Relaxed structures: In0.5625Ga0.4375As/In0.3125Al0.6875As on In0.625Al0.375As(001)

Each layer is strained to the substrate's lattice, and an alloy is one quasirandom cell.

A superlattice of the two layers (Al15As48Ga11In22), relaxed in r2SCAN:
96
Lattice="8.3835 0 0 0 8.3835 0 0 0 34.5303" pbc="T T T"
In -0.001 4.226 0.793
Ga 4.189 4.228 0.815
In 8.382 8.34 0.809
In 4.192 8.348 0.853
As 2.185 4.294 2.235
As 6.199 4.192 2.262
As 6.297 0.005 2.417
As 2.084 8.276 2.388
In 2.107 2.145 3.739
Ga 6.271 2.153 3.706
Ga 2.111 6.229 3.725
Ga 6.272 6.236 3.687
As 8.371 6.179 5.041
As 8.264 2.199 5.15
As 4.204 6.194 5.066
As 4.308 2.19 5.174
Ga 4.231 4.228 6.549
Ga 8.342 4.226 6.541
In 4.233 8.348 6.564
In 8.334 8.346 6.56
As 2.094 4.197 7.839
As 2.101 0.008 8.043
As 6.289 4.297 7.963
As 6.273 8.279 8.17
In 2.115 2.165 9.506
In 6.273 2.155 9.513
In 2.113 6.231 9.5
Ga 6.275 6.228 9.504
As 8.276 6.268 10.914
As 0.002 2.099 11.034
As 4.303 6.17 10.984
As 4.196 2.211 11.102
Ga 4.236 4.227 12.505
In 8.343 4.223 12.524
In 4.233 8.346 12.479
In 8.333 8.337 12.526
As 2.199 4.298 13.889
As 6.186 4.193 14.032
As 2.116 8.273 13.997
As 6.254 0.002 14.14
In 2.133 2.13 15.379
Ga 6.236 2.133 15.443
Ga 2.139 6.247 15.37
Ga 6.241 6.253 15.431
As 0.024 6.259 16.673
As 8.297 2.114 16.782
As 4.162 6.186 16.818
As 4.266 2.197 16.925
In 0.014 4.225 18.315
Al 4.182 4.224 18.328
In 0.015 8.343 18.265
In 4.176 8.351 18.312
As 6.193 4.308 19.742
As 2.191 4.192 19.822
As 6.301 8.278 19.811
As 2.083 0.004 19.891
Al 2.108 2.11 21.209
In 6.277 2.115 21.196
Al 2.109 6.278 21.199
Al 6.276 6.277 21.193
As 8.371 6.276 22.536
As 0.096 2.104 22.645
As 4.205 6.292 22.556
As 4.096 2.095 22.666
Al 4.194 4.223 23.934
Al 8.382 4.22 23.931
Al 4.193 8.355 23.94
Al 8.382 8.352 23.936
As 2.095 4.302 25.229
As 6.276 0.002 25.314
As 6.289 4.191 25.291
As 2.105 8.277 25.254
In 2.113 2.11 26.675
Al 6.274 2.111 26.677
Al 2.109 6.275 26.67
Al 6.275 6.275 26.665
As 4.182 6.19 28.031
As 0.01 6.295 27.962
As 8.285 2.087 28.078
As 4.294 2.194 28.146
Al 4.194 4.226 29.544
In 4.19 8.35 29.546
In 0.008 4.227 29.565
In 0.01 8.345 29.595
As 2.206 4.194 31.041
As 6.184 4.306 30.982
As 6.266 8.278 31.106
As 2.129 0.003 31.165
Al 2.139 6.258 32.445
Al 2.142 2.131 32.456
In 6.25 2.135 32.464
Al 6.252 6.255 32.456
As 8.381 6.276 33.707
As 0.108 2.098 33.825
As 4.202 6.199 33.848
As 4.09 2.186 33.963
